Relaxed point defects in V12O29 (C2/m)

Each is one defect in a periodic cell, named by the atoms that it adds and removes. Nearby atoms may have rearranged, and its site needn't be the most stable one. Unless it was free, the lattice is the bulk crystal's, which may come from another functional.

One O vacancy (O86V36, net moment 8 μB), relaxed in r2SCAN:
122
Lattice="2.1389 0 -9.8983 0 10.7551 0 14.0159 -26.8878 0.0476" pbc="T T T"
O 2.133 3.601 -9.853
O 2.133 7.154 -9.853
O 16.094 -16.133 -9.845
O 11.444 -14.324 -9.758
O 11.444 -7.186 -9.758
O 11.465 -10.755 -9.728
V 7.101 -7.177 -9.554
V 7.101 -3.578 -9.554
O 4.063 -1.843 -9.45
V 7.184 0 -9.54
O 4.063 1.843 -9.45
O 4.069 5.378 -9.426
V 3.607 0 -9.311
V 3.656 3.597 -8.966
V 3.656 7.158 -8.966
O 13.201 -19.712 -8.874
O 13.155 -16.133 -8.918
O 13.201 -12.553 -8.874
O 8.581 -10.755 -8.707
O 8.475 -7.19 -8.657
O 8.475 -3.565 -8.657
V 13.516 -21.51 -8.429
V 13.499 -17.919 -8.439
V 13.499 -14.346 -8.439
O 10.419 -16.133 -8.306
O 10.461 -12.544 -8.291
O 10.461 -8.966 -8.291
O 5.74 -7.165 -8.25
O 5.74 -3.59 -8.25
O 5.975 0 -8.057
V 10.242 -14.331 -7.749
V 10.29 -10.755 -7.728
V 10.242 -7.179 -7.749
O 14.799 -25.137 -7.582
O 14.809 -21.51 -7.562
O 14.799 -17.883 -7.582
O 3.443 0 -7.461
O 3.254 3.57 -7.439
O 3.254 7.186 -7.439
O 12.146 -17.916 -7.122
O 12.146 -14.35 -7.122
O 12.158 -10.755 -7.093
V 4.941 0 -6.703
V 5.63 -7.157 -6.437
V 5.63 -3.599 -6.437
O 9.752 -14.319 -6.257
O 9.692 -10.755 -6.272
O 9.752 -7.191 -6.257
O 5.055 -5.378 -6.257
O 5.107 -1.785 -6.221
O 5.107 1.785 -6.221
O 7.119 -7.131 -5.991
O 7.119 -3.624 -5.991
V 12.148 -17.926 -5.25
V 12.148 -14.339 -5.25
V 12.188 -10.755 -5.218
O 11.638 -19.721 -5.081
O 11.595 -16.133 -5.102
O 11.638 -12.544 -5.081
O 13.697 -21.51 -4.86
O 13.656 -17.903 -4.885
O 13.656 -14.362 -4.885
O 2.554 -1.834 -4.91
O 2.554 1.834 -4.91
O 2.532 5.378 -4.917
O 4.53 0 -4.779
O 4.592 -3.588 -4.709
O 4.592 3.588 -4.709
V 4.04 -5.378 -4.558
V 4.059 -1.817 -4.529
V 4.059 1.817 -4.529
O 9.03 -5.378 -3.876
O 9.079 -12.517 -3.83
O 9.079 -8.993 -3.83
O 11.093 -17.925 -3.576
O 11.093 -14.34 -3.576
O 11.143 -10.755 -3.553
O 6.429 -8.984 -3.541
O 6.436 -5.378 -3.537
O 6.429 -1.772 -3.541
V 10.52 -16.133 -3.439
V 10.568 -12.543 -3.383
V 10.568 -8.967 -3.383
O 4.044 -5.378 -2.69
O 4.044 -1.751 -2.665
O 4.044 1.751 -2.665
O 12.886 -16.133 -2.399
O 12.914 -23.307 -2.347
O 12.914 -19.714 -2.347
O 1.389 1.886 -2.258
O 1.389 8.869 -2.258
O 1.38 5.378 -2.242
V 5.956 -8.967 -2.041
V 5.933 -5.378 -2.049
V 5.956 -1.788 -2.041
O 10.428 -16.133 -1.591
O 10.446 -12.539 -1.552
O 10.446 -8.971 -1.552
O 5.753 -7.176 -1.501
O 5.753 -3.579 -1.501
O 5.764 0 -1.479
V 2.672 -1.853 -1.374
V 2.672 1.853 -1.374
V 2.675 5.378 -1.377
O 7.724 -12.54 -1.143
O 7.724 -8.971 -1.143
O 7.697 -5.378 -1.139
V 12.293 -16.133 -0.943
O 3.028 -3.599 -0.941
O 3.028 3.599 -0.941
V 12.478 -23.304 -0.829
V 12.478 -19.717 -0.829
O 2.84 0 -0.835
O 12.115 -21.51 -0.371
O 12.114 -17.93 -0.396
O 12.114 -14.335 -0.396
V 9.054 -16.133 -0.22
V 9.1 -12.547 -0.247
V 9.1 -8.963 -0.247
O 4.726 -8.969 -0.045
O 4.758 -5.378 -0.047
O 4.726 -1.786 -0.045
